Relaxed structures: Fm-3m Au(111) on I-42d ZnSnSb2(110)

15 cells of Au(111) on 2 of ZnSnSb2(110), with [1-32] along [1-11]; the film is strained by +2.2% and +0.0% in the plane and −1.5% along its normal. The learned potential PET-MAD placed the film on the substrate, for up to three pairs of terminations. DFT then relaxed up to 6 Å on each side of the interface, with the rest of the substrate held and the rest of the film rigid, and the same atoms of each slab alone.

The interface (Au75Sb40Sn20Zn20), relaxed in r2SCAN+rVV10:
155
Lattice="7.7172 0 0 2.5271 14.5356 0 0 0 46.08" pbc="T T F"
Sb 3.665 2.76 7.105
Sb 6.256 6.548 7.064
Sb 8.787 10.028 7.105
Sb 3.661 13.816 7.064
Zn 3.426 0.208 7.866
Sn 6.096 3.931 7.859
Zn 8.548 7.476 7.866
Sn 3.501 11.199 7.859
Zn 5.207 7.201 9.412
Zn 2.612 14.468 9.412
Sn 2.552 3.642 9.548
Sb 2.646 6.464 9.451
Sn 7.674 10.909 9.548
Sb 7.768 13.732 9.451
Sb 7.66 2.574 9.711
Sb 5.064 9.842 9.711
Sb 6.335 6.269 11.642
Sb 3.74 13.537 11.642
Sn 3.859 0 11.779
Zn 6.42 3.634 11.779
Sn 1.264 7.268 11.779
Zn 3.825 10.902 11.779
Sb 3.919 2.823 11.898
Sb 9.041 10.09 11.898
Sb 7.777 2.823 13.883
Sb 5.182 10.09 13.883
Sn 0 0 14.002
Zn 2.561 3.634 14.002
Sn 5.122 7.268 14.002
Zn 7.683 10.902 14.002
Sb 2.484 6.262 14.121
Sb 7.606 13.53 14.121
Sb 3.782 2.628 16.106
Sb 8.904 9.896 16.106
Zn 3.859 0 16.225
Sn 6.42 3.634 16.225
Zn 1.264 7.268 16.225
Sn 3.825 10.902 16.225
Sb 6.48 6.457 16.344
Sb 3.885 13.724 16.344
Sb 2.621 6.457 18.329
Sb 7.743 13.724 18.329
Zn 0 0 18.448
Sn 2.561 3.634 18.448
Zn 5.122 7.268 18.448
Sn 7.683 10.902 18.448
Sb 7.64 2.628 18.567
Sb 5.045 9.896 18.567
Sb 6.343 6.262 20.551
Sb 3.748 13.53 20.551
Sn 3.859 0 20.671
Zn 6.42 3.634 20.671
Sn 1.264 7.268 20.671
Zn 3.825 10.902 20.671
Sb 3.919 2.823 20.789
Sb 9.041 10.09 20.789
Sb 5.176 10.045 22.738
Sb 7.781 2.835 22.764
Sn 0.003 0.011 22.909
Zn 2.543 3.652 22.858
Sn 5.098 7.227 22.924
Zn 7.652 10.881 22.863
Sb 2.437 6.259 23.039
Sb 7.617 13.501 22.992
Sb 3.875 2.631 24.874
Sb 8.875 9.864 24.938
Zn 3.82 0.041 24.988
Sn 3.761 10.904 25.005
Sn 6.474 3.656 25.128
Zn 8.846 7.27 25.086
Sb 3.899 13.705 25.241
Sb 6.356 6.482 25.353
Sb 7.683 13.734 27.107
Sb 7.938 2.434 27.266
Sb 2.314 6.376 27.325
Sb 5.057 9.956 27.342
Sn 7.785 10.902 27.33
Sn 2.939 3.47 27.39
Zn 2.539 14.203 27.41
Zn 4.942 7.223 27.488
Au 8.066 6.688 29.278
Au 4.723 2.885 29.435
Au 3.502 10.739 29.41
Au 7.416 3.846 29.513
Au 8.62 9.607 29.519
Au 9.059 12.589 29.535
Au 4.007 13.572 29.459
Au 6.72 14.507 29.473
Au 6.943 0.967 29.606
Au 2.062 1.835 29.632
Au 5.348 5.731 29.57
Au 3.15 7.834 29.556
Au 6.002 8.519 29.627
Au 6.197 11.668 29.659
Au 2.509 4.837 29.769
Au 2.645 0.263 31.911
Au 5.335 1.281 31.886
Au 0.391 2.243 31.928
Au 5.86 4.157 31.906
Au 8.569 5.156 31.932
Au 6.441 7.063 31.939
Au 1.436 8.057 31.867
Au 4.18 9.063 31.876
Au 6.91 9.993 31.912
Au 1.932 10.963 31.88
Au 4.618 11.948 31.933
Au 7.41 12.897 31.916
Au 2.415 13.88 31.924
Au 3.141 3.205 31.952
Au 3.673 6.161 31.951
Au 0.982 0.645 34.236
Au 3.723 1.615 34.236
Au 6.463 2.584 34.236
Au 1.487 3.553 34.236
Au 4.228 4.522 34.236
Au 6.969 5.491 34.236
Au 1.993 6.46 34.236
Au 4.734 7.429 34.236
Au 7.474 8.398 34.236
Au 2.498 9.367 34.236
Au 5.239 10.336 34.236
Au 7.98 11.305 34.236
Au 3.003 12.274 34.236
Au 5.744 13.243 34.236
Au 8.485 14.212 34.236
Au 4.298 0.005 36.568
Au 7.039 0.974 36.568
Au 2.063 1.943 36.568
Au 4.804 2.912 36.568
Au 7.545 3.881 36.568
Au 2.568 4.85 36.568
Au 5.309 5.819 36.568
Au 8.05 6.788 36.568
Au 3.074 7.757 36.568
Au 5.815 8.726 36.568
Au 8.556 9.695 36.568
Au 3.579 10.664 36.568
Au 6.32 11.633 36.568
Au 9.061 12.602 36.568
Au 4.085 13.571 36.568
Au 2.64 0.338 38.953
Au 5.381 1.307 38.953
Au 0.404 2.276 38.953
Au 3.145 3.245 38.953
Au 5.886 4.214 38.953
Au 0.91 5.183 38.953
Au 3.651 6.152 38.953
Au 6.392 7.121 38.953
Au 1.415 8.09 38.953
Au 4.156 9.059 38.953
Au 6.897 10.028 38.953
Au 1.921 10.997 38.953
Au 4.662 11.966 38.953
Au 7.402 12.935 38.953
Au 2.426 13.904 38.953

The strained slab of Fm-3m Au(111) alone (Au75), relaxed in r2SCAN+rVV10:
75
Lattice="7.7172 0 0 2.5271 14.5356 0 0 0 23.04" pbc="T T F"
Au 7.024 0.913 6.856
Au 2.047 1.882 6.856
Au 4.788 2.851 6.856
Au 7.528 3.821 6.855
Au 2.551 4.788 6.855
Au 5.293 5.758 6.855
Au 8.034 6.728 6.855
Au 3.058 7.695 6.855
Au 5.799 8.665 6.855
Au 8.539 9.634 6.855
Au 3.563 10.602 6.855
Au 6.303 11.572 6.855
Au 9.045 12.54 6.856
Au 4.069 13.51 6.855
Au 6.811 14.48 6.856
Au 2.605 0.298 9.207
Au 5.346 1.267 9.207
Au 8.087 2.236 9.207
Au 3.111 3.205 9.207
Au 5.852 4.175 9.207
Au 8.593 5.143 9.207
Au 3.616 6.112 9.207
Au 6.357 7.081 9.207
Au 9.098 8.05 9.206
Au 4.122 9.019 9.206
Au 6.862 9.988 9.207
Au 9.604 10.956 9.207
Au 4.627 11.926 9.207
Au 7.368 12.895 9.206
Au 10.109 13.864 9.207
Au 0.933 0.655 11.521
Au 3.674 1.624 11.521
Au 6.415 2.593 11.521
Au 1.439 3.562 11.521
Au 4.18 4.531 11.521
Au 6.92 5.5 11.521
Au 1.944 6.469 11.521
Au 4.685 7.438 11.521
Au 7.426 8.407 11.521
Au 2.45 9.376 11.521
Au 5.19 10.345 11.521
Au 7.931 11.314 11.521
Au 2.955 12.283 11.521
Au 5.696 13.252 11.521
Au 8.437 14.221 11.521
Au 4.25 0.014 13.854
Au 6.991 0.983 13.854
Au 2.014 1.952 13.854
Au 4.755 2.921 13.854
Au 7.496 3.89 13.854
Au 2.52 4.859 13.854
Au 5.261 5.828 13.854
Au 8.002 6.797 13.854
Au 3.025 7.766 13.854
Au 5.766 8.735 13.854
Au 8.507 9.704 13.854
Au 3.531 10.673 13.854
Au 6.271 11.643 13.854
Au 9.012 12.611 13.854
Au 4.036 13.581 13.854
Au 2.591 0.347 16.239
Au 5.332 1.316 16.239
Au 8.073 2.285 16.239
Au 3.097 3.254 16.239
Au 5.838 4.223 16.239
Au 8.579 5.192 16.239
Au 3.602 6.161 16.239
Au 6.343 7.13 16.239
Au 9.084 8.099 16.239
Au 4.108 9.068 16.239
Au 6.848 10.037 16.239
Au 9.589 11.007 16.239
Au 4.613 11.976 16.239
Au 7.354 12.945 16.239
Au 10.095 13.914 16.239
